Relaxed structures: Im-3m Na(110) on P6/mmm ZrB2(11-20)

9 cells of Na(110) on 6 of ZrB2(11-20), with [1-13] along [0001]; the film is strained by +4.4% and +0.4% in the plane and −2.3% along its normal. The learned potential PET-MAD placed the film on the substrate, for up to three pairs of terminations. DFT then relaxed up to 6 Å on each side of the interface, with the rest of the substrate held and the rest of the film rigid, and the same atoms of each slab alone.

The interface (B96Na36Zr48), relaxed in r2SCAN+rVV10:
180
Lattice="7.0942 0 0 0 16.4436 0 0 0 35.84" pbc="T T F"
Zr 0 2.74 6.914
Zr 3.547 2.74 6.914
Zr 0 8.221 6.914
Zr 3.547 8.221 6.914
Zr 0 13.703 6.914
Zr 3.547 13.703 6.914
B 1.773 0.854 7.048
B 5.32 0.854 7.048
B 1.774 4.626 7.048
B 5.322 4.626 7.048
B 1.773 6.335 7.048
B 5.32 6.335 7.048
B 1.774 10.107 7.048
B 5.322 10.107 7.048
B 1.773 11.817 7.048
B 5.32 11.817 7.048
B 1.774 15.588 7.048
B 5.322 15.588 7.048
Zr 0.001 0 8.526
Zr 3.549 0 8.526
B 1.774 1.835 8.511
B 5.321 1.835 8.511
B 1.775 3.645 8.512
B 5.322 3.645 8.512
Zr 0.001 5.481 8.526
Zr 3.549 5.481 8.526
B 1.774 7.316 8.511
B 5.321 7.316 8.511
B 1.775 9.126 8.512
B 5.322 9.126 8.512
Zr 0.001 10.962 8.526
Zr 3.549 10.962 8.526
B 1.774 12.797 8.511
B 5.321 12.797 8.511
B 1.775 14.607 8.512
B 5.322 14.607 8.512
B 1.773 0.915 10.121
B 5.32 0.915 10.121
Zr 0 2.741 10.102
Zr 3.547 2.741 10.102
B 1.774 4.567 10.12
B 5.321 4.567 10.12
B 1.773 6.396 10.121
B 5.32 6.396 10.121
Zr 0 8.222 10.102
Zr 3.547 8.222 10.102
B 1.774 10.048 10.12
B 5.321 10.048 10.12
B 1.773 11.878 10.121
B 5.32 11.878 10.121
Zr 0 13.703 10.102
Zr 3.547 13.703 10.102
B 1.774 15.529 10.12
B 5.321 15.529 10.12
Zr 0 0 11.693
Zr 3.547 0 11.693
B 1.774 1.827 11.693
B 5.321 1.827 11.693
B 1.774 3.654 11.693
B 5.321 3.654 11.693
Zr 0 5.481 11.693
Zr 3.547 5.481 11.693
B 1.774 7.308 11.693
B 5.321 7.308 11.693
B 1.774 9.135 11.693
B 5.321 9.135 11.693
Zr 0 10.962 11.693
Zr 3.547 10.962 11.693
B 1.774 12.79 11.693
B 5.321 12.79 11.693
B 1.774 14.617 11.693
B 5.321 14.617 11.693
B 1.773 0.914 13.271
B 5.321 0.914 13.271
Zr 3.547 2.741 13.261
Zr 7.093 2.741 13.261
B 1.773 4.568 13.27
B 5.32 4.568 13.272
B 1.774 6.395 13.27
B 5.321 6.395 13.272
Zr 0 8.222 13.261
Zr 3.547 8.222 13.261
B 1.774 10.049 13.271
B 5.32 10.049 13.271
B 1.774 11.876 13.272
B 5.32 11.876 13.27
Zr 0.001 13.703 13.261
Zr 3.546 13.703 13.261
B 1.773 15.53 13.271
B 5.321 15.53 13.271
Zr -0.001 0 14.857
Zr 3.546 0 14.857
B 1.772 1.823 14.856
B 5.32 1.824 14.857
B 1.773 3.658 14.853
B 5.319 3.659 14.858
Zr -0.001 5.482 14.856
Zr 3.546 5.481 14.856
B 1.773 7.305 14.854
B 5.32 7.303 14.858
B 1.774 9.14 14.857
B 5.32 9.139 14.855
Zr 0 10.962 14.857
Zr 3.547 10.962 14.857
B 1.774 12.784 14.859
B 5.32 12.785 14.854
B 1.773 14.62 14.857
B 5.321 14.621 14.855
B 1.773 4.575 16.445
B 1.773 6.389 16.448
B 5.319 11.868 16.447
B 5.321 15.539 16.448
B 1.772 0.904 16.45
B 5.32 0.907 16.454
Zr 3.549 2.742 16.469
Zr 7.088 2.741 16.468
B 5.319 4.577 16.458
B 5.32 6.385 16.456
Zr 3.548 8.222 16.47
Zr 7.093 8.222 16.469
B 1.773 10.059 16.454
B 5.319 10.055 16.451
B 1.774 11.867 16.459
Zr 0.004 13.703 16.468
Zr 3.542 13.702 16.468
B 1.772 15.537 16.455
B 1.77 1.861 17.942
B 1.77 3.617 17.937
B 1.773 7.348 17.945
B 5.321 12.827 17.934
B 5.321 14.582 17.936
Zr 3.549 0.001 18.018
Zr 7.09 0.001 18.026
B 5.317 1.863 17.96
B 5.318 3.628 17.968
Zr 0.019 5.483 18.018
Zr 3.528 5.484 18.022
B 5.321 7.337 17.961
B 1.773 9.104 17.952
B 5.321 9.096 17.951
Zr 3.559 10.96 18.026
Zr 7.079 10.961 18.019
B 1.774 12.818 17.969
B 1.775 14.584 17.964
Na 0.03 2.737 19.836
Na 3.462 2.742 19.843
Na 3.632 13.703 19.828
Na 7.036 13.711 19.822
Na 0.021 8.226 19.862
Na 3.535 8.225 19.864
Na 5.35 5.376 20.802
Na 1.714 11.171 20.879
Na 1.812 16.272 21.042
Na 5.274 0.138 21.164
Na 5.322 10.898 21.477
Na 1.763 5.52 21.591
Na 0.667 2.157 23.298
Na 4.356 3.282 23.302
Na 5.418 7.537 23.296
Na 2.011 8.922 23.291
Na 3.08 13.284 23.298
Na 6.756 14.197 23.285
Na 5.665 0.958 26.084
Na 2.512 2.785 26.084
Na 6.453 4.612 26.084
Na 3.3 6.439 26.084
Na 0.147 8.266 26.084
Na 4.088 10.093 26.084
Na 0.935 11.92 26.084
Na 4.877 13.747 26.084
Na 1.724 15.574 26.084
Na 3.695 0.048 28.972
Na 0.541 1.875 28.972
Na 4.483 3.702 28.972
Na 1.33 5.529 28.972
Na 5.271 7.356 28.972
Na 2.118 9.184 28.972
Na 6.059 11.011 28.972
Na 2.906 12.838 28.972
Na 6.848 14.665 28.972

The strained slab of Im-3m Na(110) alone (Na36), relaxed in r2SCAN+rVV10:
36
Lattice="7.0942 0 0 0 16.4436 0 0 0 22.4" pbc="T T F"
Na 5.645 0.97 6.892
Na 2.493 2.799 6.894
Na 6.436 4.631 6.885
Na 3.284 6.449 6.892
Na 0.131 8.283 6.898
Na 4.075 10.108 6.891
Na 0.922 11.941 6.903
Na 4.864 13.764 6.897
Na 1.705 15.577 6.893
Na 3.672 0.057 9.729
Na 0.523 1.878 9.733
Na 4.468 3.71 9.731
Na 1.311 5.533 9.732
Na 5.251 7.358 9.733
Na 2.105 9.185 9.732
Na 6.044 11.016 9.732
Na 2.885 12.844 9.734
Na 6.827 14.677 9.734
Na 5.653 0.963 12.626
Na 2.5 2.79 12.626
Na 6.441 4.617 12.626
Na 3.288 6.444 12.626
Na 0.136 8.271 12.626
Na 4.077 10.098 12.626
Na 0.924 11.925 12.626
Na 4.865 13.752 12.626
Na 1.712 15.579 12.626
Na 3.683 0.053 15.515
Na 0.53 1.88 15.515
Na 4.471 3.707 15.515
Na 1.318 5.534 15.515
Na 5.259 7.361 15.515
Na 2.106 9.188 15.515
Na 6.048 11.015 15.515
Na 2.895 12.842 15.515
Na 6.836 14.67 15.515
